Relaxed point defects in BiSb2Se4 (Cmcm)

Each is one defect in a periodic cell, named by the atoms that it adds and removes. Nearby atoms may have rearranged, and its site needn't be the most stable one. Unless it was free, the lattice is the bulk crystal's, which may come from another functional.

One Sb vacancy (Bi10Sb19Se40), relaxed in r2SCAN+rVV10:
69
Lattice="-10.3351 -6.6604 0 0 -13.3208 0 -20.6701 -13.3208 13.8838" pbc="T T T"
Se -8.278 -13.072 0.26
Se -2.057 -6.411 0.26
Sb -8.324 -8.402 0.74
Sb -2.011 -1.741 0.74
Sb -6.256 -15.22 0.813
Sb -4.079 -8.559 0.813
Se -12.408 -16.882 1.705
Se -8.262 -16.882 1.705
Se -10.335 -10.181 1.665
Se -6.167 -10.178 1.655
Se -4.168 -3.517 1.655
Bi -14.364 -18.703 2.841
Bi -6.306 -5.382 2.841
Se -10.335 -14.096 3.29
Se -12.398 -20.636 3.448
Se -8.272 -7.316 3.448
Se -14.517 -14.001 3.475
Se -6.153 -14.001 3.475
Bi -12.369 -12.275 3.871
Bi -8.301 -12.275 3.871
Bi -10.335 -18.808 3.979
Se -16.498 -16.853 5.241
Se -12.386 -16.882 5.201
Se -8.284 -16.882 5.201
Se -14.507 -10.192 5.241
Se -10.335 -10.206 5.222
Sb -10.335 -15.214 5.904
Sb -16.478 -21.701 6.068
Sb -18.503 -15.065 6.097
Sb -14.527 -15.04 6.068
Sb -12.502 -8.404 6.097
Se -18.571 -19.778 6.606
Se -12.435 -13.117 6.606
Se -20.67 -26.603 6.944
Se -14.499 -19.947 6.942
Se -16.506 -13.287 6.942
Sb -16.482 -18.053 7.714
Sb -20.67 -17.943 7.702
Sb -14.523 -11.393 7.714
Sb -18.538 -24.686 7.779
Sb -12.467 -18.025 7.779
Se -20.67 -22.974 8.59
Se -16.555 -22.991 8.636
Se -22.735 -16.308 8.594
Se -18.605 -16.308 8.594
Se -14.45 -16.331 8.636
Bi -20.67 -14.295 9.836
Se -22.762 -25.844 10.388
Se -20.67 -19.419 10.393
Se -24.585 -19.337 10.418
Se -16.755 -19.337 10.418
Se -18.578 -12.523 10.388
Bi -22.641 -21.352 10.492
Bi -18.699 -21.352 10.492
Bi -24.864 -27.679 10.984
Bi -16.476 -14.358 10.984
Se -26.947 -29.594 12.189
Se -24.728 -22.934 12.189
Se -22.738 -16.272 12.167
Se -18.602 -16.272 12.167
Se -20.67 -22.742 12.502
Sb -29.084 -31.258 13.121
Sb -27.091 -24.779 13.078
Sb -22.592 -24.598 13.121
Sb -24.585 -18.118 13.078
Sb -20.67 -18.217 13.225
Se -24.784 -26.572 13.841
Se -20.67 -26.572 13.833
Se -26.891 -19.911 13.841

One Se vacancy (Bi10Sb20Se39), relaxed in r2SCAN+rVV10:
69
Lattice="-10.3351 -6.6604 0 0 -13.3208 0 -20.6701 -13.3208 13.8838" pbc="T T T"
Se -8.253 -13.249 0.355
Se -2.083 -6.589 0.355
Sb -6.183 -15.264 0.813
Sb -8.177 -8.626 0.759
Sb -4.152 -8.604 0.813
Sb -2.158 -1.966 0.759
Sb -10.335 -15.386 1.036
Se -12.323 -17.093 1.735
Se -8.347 -17.093 1.735
Se -10.335 -10.277 1.75
Se -6.138 -10.348 1.66
Se -4.197 -3.688 1.66
Bi -12.391 -12.425 3.164
Bi -8.279 -12.425 3.164
Se -12.345 -20.576 3.412
Se -14.596 -14.08 3.385
Se -6.074 -14.08 3.385
Se -8.325 -7.255 3.412
Se -10.335 -14.247 3.658
Bi -10.335 -18.622 3.902
Bi -14.367 -18.68 4.022
Bi -6.303 -5.36 4.022
Se -12.436 -16.861 5.192
Se -8.234 -16.861 5.192
Se -16.523 -16.787 5.194
Se -10.335 -10.171 5.221
Se -14.482 -10.127 5.194
Sb -18.652 -15.033 6.023
Sb -12.354 -8.372 6.023
Sb -16.492 -21.69 6.109
Sb -14.513 -15.029 6.109
Se -18.543 -19.637 6.451
Se -12.462 -12.977 6.451
Se -10.335 -19.785 6.669
Se -14.501 -19.916 6.942
Se -16.504 -13.255 6.942
Sb -20.67 -18.101 7.583
Sb -16.736 -18.039 7.621
Sb -14.269 -11.379 7.621
Sb -18.731 -24.417 7.701
Sb -12.274 -17.757 7.701
Sb -20.67 -22.231 8.069
Se -22.642 -16.271 8.546
Se -18.698 -16.271 8.546
Se -16.628 -22.874 8.592
Se -14.377 -16.213 8.592
Bi -24.878 -27.644 9.885
Bi -16.462 -14.324 9.885
Se -24.617 -19.331 10.323
Se -16.723 -19.331 10.323
Se -22.701 -25.936 10.366
Bi -22.556 -21.395 10.441
Bi -18.784 -21.395 10.441
Se -18.64 -12.615 10.366
Se -20.67 -19.367 10.521
Bi -20.67 -14.498 11.077
Se -26.881 -29.841 12.162
Se -24.795 -23.181 12.162
Se -20.67 -23.139 12.202
Se -22.735 -16.473 12.189
Se -18.605 -16.473 12.189
Sb -28.856 -31.532 12.99
Sb -22.819 -24.872 12.99
Sb -26.813 -24.941 13.054
Sb -24.862 -18.281 13.054
Sb -20.67 -18.162 13.164
Se -20.67 -13.523 13.69
Se -24.872 -26.816 13.762
Se -26.803 -20.156 13.762

One Bi vacancy (Bi9Sb20Se40), relaxed in r2SCAN+rVV10:
69
Lattice="-10.3351 -6.6604 0 0 -13.3208 0 -20.6701 -13.3208 13.8838" pbc="T T T"
Se -4.048 -13.11 0.43
Se -6.287 -6.45 0.43
Sb -6.285 -15.112 0.836
Sb -10.335 -15.034 0.814
Sb -4.05 -8.452 0.836
Sb -8.269 -8.45 0.92
Sb -2.066 -1.79 0.92
Se -12.412 -16.802 1.704
Se -8.258 -16.802 1.704
Se -10.335 -10.306 1.706
Se -6.242 -10.252 1.713
Se -4.093 -3.591 1.713
Se -12.121 -20.557 3.471
Bi -14.278 -18.944 3.471
Se -14.388 -13.936 3.471
Se -6.282 -13.936 3.471
Se -10.335 -13.836 3.471
Bi -12.421 -11.899 3.471
Bi -8.249 -11.899 3.471
Se -8.549 -7.236 3.471
Bi -6.392 -5.624 3.471
Se -16.577 -16.912 5.229
Se -12.412 -16.802 5.238
Se -8.258 -16.802 5.238
Se -14.428 -10.252 5.229
Se -10.335 -10.306 5.236
Sb -18.604 -15.111 6.022
Sb -12.401 -8.45 6.022
Sb -16.62 -21.772 6.106
Sb -14.385 -15.112 6.106
Sb -10.335 -15.034 6.128
Se -14.383 -19.77 6.512
Se -16.622 -13.11 6.512
Se -18.593 -19.924 6.949
Se -12.412 -13.263 6.949
Se -20.67 -13.517 7.391
Sb -18.593 -24.743 7.68
Sb -16.557 -18.094 7.7
Sb -12.412 -18.083 7.68
Sb -14.449 -11.433 7.7
Sb -20.67 -18.092 7.779
Se -20.67 -22.957 8.612
Se -16.599 -22.983 8.627
Se -22.83 -16.358 8.6
Se -18.51 -16.358 8.6
Se -14.406 -16.322 8.627
Bi -24.819 -27.976 10.413
Se -22.899 -25.93 10.413
Bi -22.761 -21.27 10.413
Bi -18.579 -21.27 10.413
Se -24.816 -19.381 10.413
Se -16.524 -19.381 10.413
Se -20.67 -19.348 10.413
Bi -16.521 -14.656 10.413
Bi -20.67 -14.29 10.413
Se -18.441 -12.609 10.413
Se -26.934 -29.643 12.199
Se -24.741 -22.983 12.199
Se -20.67 -22.957 12.213
Se -22.83 -16.358 12.226
Se -18.51 -16.358 12.226
Sb -20.67 -18.092 13.046
Sb -28.928 -31.403 13.146
Sb -26.892 -24.754 13.126
Sb -22.747 -24.743 13.146
Sb -24.784 -18.094 13.126
Se -20.67 -13.517 13.434
Se -28.929 -26.584 13.876
Se -22.747 -19.924 13.876
